Relaxed structures: P-3m1 ZrTe2(0001) on Imma Zn2SnO4(101) [spinel (111)]

9 cells of ZrTe2(0001) on 4 of Zn2SnO4(101), with [2-1-10] along [11-1]; the film is strained by +4.2% and +1.6% in the plane and −2.9% along its normal. The learned potential PET-MAD placed the film on the substrate, for up to three pairs of terminations. DFT then relaxed up to 6 Å on each side of the interface, with the rest of the substrate held and the rest of the film rigid, and the same atoms of each slab alone.

The interface (160 O, 40 Sn, 36 Te, 80 Zn and 18 Zr atoms), relaxed in r2SCAN+rVV10:
334
Lattice="-12.2348 0 0 5.8779 -10.7303 0 0 0 50.4" pbc="T T F"
Zn -5.697 -5.704 7.13
Zn -8.636 -0.339 7.13
Zn 0.162 -9.072 7.942
Zn -2.777 -3.707 7.942
O -4.303 -10.139 8.022
O -1.516 -10.011 8.012
Zn -6.016 -9.209 7.965
O -5.949 -7.3 8.047
O -7.242 -4.774 8.022
O -4.455 -4.646 8.012
Zn -8.955 -3.844 7.965
O -8.888 -1.935 8.047
O 0.138 -7.255 8.134
O -2.801 -1.89 8.134
O 1.703 -10.081 8.151
O 4.655 -10.111 8.188
O 3.333 -7.403 8.222
O -1.236 -4.716 8.151
O 1.716 -4.746 8.188
O 0.394 -2.038 8.222
O -2.916 -7.355 8.283
O -5.854 -1.99 8.283
Zn 1.718 -6.517 9.109
Zn -1.221 -1.152 9.109
Sn 3.21 -9.185 9.227
Sn -1.316 -6.448 9.223
Sn 0.271 -3.82 9.227
Sn -4.255 -1.083 9.223
Sn -2.906 -9.1 9.302
Sn -7.479 -6.517 9.32
Sn -5.845 -3.735 9.302
Sn -10.418 -1.151 9.32
Zn -4.329 -6.489 9.469
Zn -7.268 -1.124 9.469
O 1.838 -8.211 10.442
O -5.919 -5.553 10.359
O 0.15 -5.543 10.43
O -1.101 -2.846 10.442
O -8.858 -0.188 10.359
O -2.789 -0.178 10.43
O -4.338 -8.268 10.486
O -7.523 -8.225 10.469
O -1.425 -8.243 10.456
O -8.897 -5.686 10.479
O -2.796 -5.69 10.498
O -10.462 -2.86 10.469
O -7.276 -2.903 10.486
O -4.363 -2.878 10.456
O -11.836 -0.321 10.479
O -5.735 -0.325 10.498
Zn -5.944 -9.223 11.107
Zn 0.27 -9.172 11.076
Zn -8.883 -3.858 11.107
Zn -2.669 -3.807 11.076
Zn 3.174 -7.351 11.722
Zn 0.235 -1.986 11.722
Zn -2.838 -7.35 11.76
Zn -5.777 -1.985 11.76
Zn -6.027 -5.49 12.449
Zn 0.091 -5.49 12.449
Zn -8.966 -0.125 12.449
Zn -2.848 -0.125 12.449
O -5.976 -9.144 13.068
O 0.142 -9.144 13.068
O -2.997 -8.974 13.057
O 3.121 -8.974 13.057
O -7.632 -6.473 13.057
O -4.379 -6.466 13.062
O -1.515 -6.473 13.057
O 1.739 -6.466 13.062
O -8.915 -3.779 13.068
O -2.797 -3.779 13.068
O -5.936 -3.609 13.057
O 0.182 -3.609 13.057
O -10.571 -1.108 13.057
O -7.317 -1.101 13.062
O -4.454 -1.108 13.057
O -1.2 -1.101 13.062
Zn -7.552 -8.21 14.216
Sn -4.493 -8.21 14.216
Zn -1.434 -8.21 14.216
Sn 1.625 -8.21 14.216
Sn -9.021 -5.528 14.216
Sn -2.904 -5.528 14.216
Zn -10.49 -2.845 14.216
Sn -7.432 -2.845 14.216
Zn -4.373 -2.845 14.216
Sn -1.314 -2.845 14.216
Sn -11.96 -0.163 14.216
Sn -5.843 -0.163 14.216
O -4.607 -9.955 15.37
O 1.51 -9.955 15.37
O -1.353 -9.948 15.375
O 4.764 -9.948 15.375
O -5.989 -7.447 15.375
O 0.128 -7.447 15.375
O -3.01 -7.277 15.364
O 3.108 -7.277 15.364
O -7.546 -4.59 15.37
O -4.292 -4.583 15.375
O -1.429 -4.59 15.37
O 1.825 -4.583 15.375
O -8.928 -2.082 15.375
O -2.811 -2.082 15.375
O -5.949 -1.912 15.364
O 0.169 -1.912 15.364
Zn -5.898 -5.566 15.983
Zn 0.219 -5.566 15.983
Zn -8.837 -0.201 15.983
Zn -2.72 -0.201 15.983
Zn -6.088 -9.078 16.677
Zn 0.029 -9.078 16.677
Zn -9.027 -3.712 16.677
Zn -2.91 -3.712 16.677
Zn -3.099 -7.224 17.372
Zn 3.018 -7.224 17.372
Zn -6.038 -1.859 17.372
Zn 0.079 -1.859 17.372
O -6.187 -10.708 17.98
O -0.069 -10.708 17.98
O -7.569 -8.2 17.985
O -4.705 -8.207 17.98
O -1.451 -8.2 17.985
O 1.412 -8.207 17.98
O -5.988 -5.513 17.991
O 0.13 -5.513 17.991
O -9.126 -5.343 17.98
O -3.008 -5.343 17.98
O -10.508 -2.835 17.985
O -7.644 -2.842 17.98
O -4.39 -2.835 17.985
O -1.527 -2.842 17.98
O -8.927 -0.148 17.991
O -2.809 -0.148 17.991
Zn -4.624 -9.945 19.139
Sn -1.566 -9.945 19.139
Zn 1.493 -9.945 19.139
Sn 4.552 -9.945 19.139
Sn -6.094 -7.262 19.139
Sn 0.024 -7.262 19.139
Zn -7.563 -4.58 19.139
Sn -4.505 -4.58 19.139
Zn -1.446 -4.58 19.139
Sn 1.613 -4.58 19.139
Sn -9.033 -1.897 19.139
Sn -2.915 -1.897 19.139
O -3.062 -9.181 20.298
O 3.055 -9.181 20.298
O -6.2 -9.011 20.287
O -0.083 -9.011 20.287
O -7.483 -6.317 20.298
O -4.619 -6.324 20.293
O -1.365 -6.317 20.298
O 1.498 -6.324 20.293
O -6.001 -3.816 20.298
O 0.116 -3.816 20.298
O -9.139 -3.646 20.287
O -3.022 -3.646 20.287
O -10.421 -0.952 20.298
O -7.558 -0.959 20.293
O -4.304 -0.952 20.298
O -1.44 -0.959 20.293
Zn -2.971 -7.3 20.906
Zn 3.147 -7.3 20.906
Zn -5.91 -1.935 20.906
Zn 0.208 -1.935 20.906
Zn -6.1 -5.447 21.601
Zn 0.018 -5.447 21.601
Zn -9.039 -0.081 21.601
Zn -2.921 -0.081 21.601
Zn -6.29 -8.958 22.295
Zn -0.172 -8.958 22.295
Zn -9.229 -3.593 22.295
Zn -3.111 -3.593 22.295
O -4.642 -9.934 22.908
O -1.778 -9.941 22.904
O 1.476 -9.934 22.908
O 4.34 -9.941 22.904
O -3.06 -7.247 22.914
O 3.057 -7.247 22.914
O -6.199 -7.077 22.904
O -0.081 -7.077 22.904
O -7.581 -4.569 22.908
O -4.717 -4.576 22.904
O -1.463 -4.569 22.908
O 1.4 -4.576 22.904
O -5.999 -1.882 22.914
O 0.118 -1.882 22.914
O -9.137 -1.712 22.904
O -3.02 -1.712 22.904
Sn -3.167 -8.996 24.062
Sn 2.951 -8.996 24.062
Sn -7.695 -6.314 24.062
Zn -4.636 -6.314 24.062
Sn -1.577 -6.314 24.062
Zn 1.481 -6.314 24.062
Sn -6.106 -3.631 24.062
Sn 0.012 -3.631 24.062
Sn -10.634 -0.949 24.062
Zn -7.575 -0.949 24.062
Sn -4.516 -0.949 24.062
Zn -1.458 -0.949 24.062
O -7.809 -8.058 25.216
O -4.555 -8.051 25.221
O -1.692 -8.058 25.216
O 1.562 -8.051 25.221
O -9.191 -5.55 25.221
O -3.074 -5.55 25.221
O -6.212 -5.38 25.21
O -0.094 -5.38 25.21
O -10.748 -2.693 25.216
O -7.494 -2.686 25.221
O -4.631 -2.693 25.216
O -1.377 -2.686 25.221
O -12.13 -0.185 25.221
O -6.013 -0.185 25.221
O -9.151 -0.015 25.21
O -3.033 -0.015 25.21
Zn -0.038 -9.031 25.839
Zn -2.977 -3.665 25.798
Zn -6.163 -9.038 25.892
Zn -9.102 -3.672 25.889
Zn -3.198 -7.21 26.515
Zn -6.164 -1.803 26.516
Zn 2.982 -7.175 26.556
Zn 0.061 -1.802 26.553
Zn -3.398 -10.708 27.197
Zn 2.803 -10.671 27.173
Zn -6.343 -5.343 27.179
Zn -0.13 -5.31 27.171
O -3.274 -8.836 27.825
O 2.838 -8.832 27.829
O -4.678 -6.311 27.798
O -1.728 -6.296 27.786
O 1.453 -6.305 27.832
O -3.06 -3.607 27.822
O -6.253 -3.459 27.784
O -0.08 -3.468 27.809
O -7.603 -0.907 27.837
O -4.689 -0.895 27.798
O -1.477 -0.919 27.821
O -6.249 -8.976 27.894
O -0.138 -8.975 27.891
O -7.912 -6.3 27.862
O -9.195 -3.61 27.888
O -10.851 -0.931 27.863
Zn -4.677 -2.678 28.819
Zn -1.729 -8.044 28.924
Sn -3.168 -5.403 28.891
Sn -1.546 -2.66 28.927
Sn 1.384 -8.028 28.979
Sn -7.711 -2.684 29.048
Sn -6.104 -0.031 28.979
Sn -6.352 -10.716 29.081
Sn -4.761 -8.063 29.053
Sn 2.928 -5.348 29.063
Zn -7.817 -8.036 29.152
Zn -10.753 -2.662 29.186
O -3.22 -7.104 30.013
O -4.561 -4.413 30.039
O -6.143 -1.774 30.018
O 4.437 -9.797 30.144
O 2.826 -7.127 30.087
O -7.785 -4.435 30.135
O 1.488 -4.445 30.138
O -3.097 -1.936 30.136
O -0.132 -1.77 30.083
O -4.839 -9.792 30.154
O -1.575 -9.784 30.229
O 1.183 -9.764 30.237
O -0.148 -7.3 30.212
O -6.233 -7.25 30.169
Zn -6.178 -5.4 30.19
O -1.785 -4.397 30.168
O -9.165 -1.88 30.164
Zn -9.107 -0.03 30.311
Zn -3.014 -0.025 30.339
Zn -0.098 -5.384 30.352
Zn -3.299 -3.502 31.216
Zn -0.31 -8.855 31.409
Te -6.311 -7.857 33.108
Te -2.239 -7.776 33.185
Te 1.866 -7.817 33.152
Te -0.126 -4.261 33.215
Te -8.297 -4.244 33.153
Te -10.226 -0.698 33.163
Te -6.108 -0.701 33.19
Te -2.082 -0.694 33.214
Te -4.16 -4.233 33.444
Zr 3.909 -9.022 34.845
Zr -4.312 -9.056 34.869
Zr -0.211 -9.039 34.894
Zr -6.375 -5.556 34.877
Zr 1.938 -5.429 34.874
Zr -8.201 -1.888 34.897
Zr -0.014 -1.856 34.906
Zr -2.066 -5.471 35.064
Zr -4.121 -1.766 35.066
Te -6.336 -10.225 36.613
Te -2.27 -10.223 36.608
Te -8.334 -6.682 36.631
Te -4.243 -6.667 36.589
Te -10.25 -3.072 36.622
Te -6.192 -3.11 36.611
Te 1.842 -10.135 36.673
Te -0.063 -6.686 36.675
Te -2.053 -3.043 36.684
Te -6.257 -7.848 39.852
Te -2.179 -7.848 39.852
Te 1.899 -7.848 39.852
Te -8.216 -4.271 39.852
Te -4.138 -4.271 39.852
Te -0.06 -4.271 39.852
Te -10.176 -0.694 39.852
Te -6.097 -0.694 39.852
Te -2.019 -0.694 39.852
Zr -4.235 -9.052 41.562
Zr -0.157 -9.052 41.562
Zr 3.921 -9.052 41.562
Zr -6.195 -5.475 41.562
Zr -2.116 -5.475 41.562
Zr 1.962 -5.475 41.562
Zr -8.154 -1.899 41.562
Zr -4.076 -1.899 41.562
Zr 0.003 -1.899 41.562
Te -6.286 -10.245 43.274
Te -2.208 -10.245 43.274
Te 1.871 -10.245 43.274
Te -8.245 -6.668 43.274
Te -4.167 -6.668 43.274
Te -0.089 -6.668 43.274
Te -10.204 -3.092 43.274
Te -6.126 -3.092 43.274
Te -2.048 -3.092 43.274

The strained slab of P-3m1 ZrTe2(0001) alone (36 Te and 18 Zr atoms), relaxed in r2SCAN+rVV10:
54
Lattice="-12.2348 0 0 5.8779 -10.7303 0 0 0 24" pbc="T T F"
Te -6.326 -7.809 6.958
Te -2.248 -7.809 6.957
Te 1.83 -7.809 6.959
Te -8.286 -4.232 6.958
Te -4.207 -4.232 6.958
Te -0.129 -4.232 6.958
Te -10.245 -0.655 6.957
Te -6.167 -0.655 6.958
Te -2.088 -0.655 6.959
Zr -4.299 -9.008 8.676
Zr -0.222 -9.009 8.677
Zr 3.858 -9.007 8.677
Zr -6.259 -5.431 8.677
Zr -2.18 -5.432 8.676
Zr 1.897 -5.431 8.677
Zr -8.218 -1.855 8.676
Zr -4.139 -1.855 8.676
Zr -0.06 -1.854 8.677
Te -6.354 -10.207 10.393
Te -2.276 -10.208 10.394
Te 1.802 -10.208 10.393
Te -8.314 -6.631 10.394
Te -4.235 -6.631 10.393
Te -0.157 -6.631 10.393
Te -10.272 -3.054 10.394
Te -6.195 -3.054 10.393
Te -2.116 -3.055 10.392
Te -6.242 -7.846 13.601
Te -2.164 -7.846 13.601
Te 1.914 -7.846 13.601
Te -8.202 -4.269 13.601
Te -4.123 -4.269 13.601
Te -0.045 -4.269 13.601
Te -10.161 -0.692 13.601
Te -6.083 -0.692 13.601
Te -2.004 -0.692 13.601
Zr -4.22 -9.05 15.311
Zr -0.142 -9.05 15.311
Zr 3.936 -9.05 15.311
Zr -6.18 -5.473 15.311
Zr -2.102 -5.473 15.311
Zr 1.977 -5.473 15.311
Zr -8.139 -1.896 15.311
Zr -4.061 -1.896 15.311
Zr 0.017 -1.896 15.311
Te -6.271 -10.243 17.023
Te -2.193 -10.243 17.023
Te 1.885 -10.243 17.023
Te -8.23 -6.666 17.023
Te -4.152 -6.666 17.023
Te -0.074 -6.666 17.023
Te -10.19 -3.09 17.023
Te -6.111 -3.09 17.023
Te -2.033 -3.09 17.023
